Relaxed structures from a DFT study of gaseous IF6; name: iodine hexafluoride

They can include metastable forms and fragments. An ion may have rearranged or come apart. Learned potentials proposed many of the starting structures.

The neutral form of IF6 (6 F and 1 I atoms, doublet), relaxed in ωB97X-D3(BJ):
7
pbc="F F F"
I 0 0 0
F 0.762 -1.566 0.729
F -1.613 -0.929 -0.313
F 1.613 0.93 0.313
F 0.618 -0.494 -1.714
F -0.619 0.494 1.714
F -0.761 1.566 -0.729

The cation of IF6 (6 F and 1 I atoms, charge +1, singlet), relaxed in ωB97X-D3(BJ):
7
pbc="F F F"
I 0 0 0
F 0.691 -1.533 0.614
F -1.586 -0.801 -0.22
F 1.585 0.801 0.221
F 0.462 -0.46 -1.667
F -0.463 0.458 1.666
F -0.688 1.533 -0.615

The anion of IF6 (6 F and 1 I atoms, charge -1, singlet), relaxed in ωB97X-D3(BJ):
7
pbc="F F F"
I 0.21 -0.079 -0.026
F 0.478 -1.777 1.088
F -1.457 -0.895 -0.397
F 1.565 1.335 0.571
F 0.548 -0.51 -1.998
F -0.695 0.493 1.534
F -0.648 1.433 -0.773
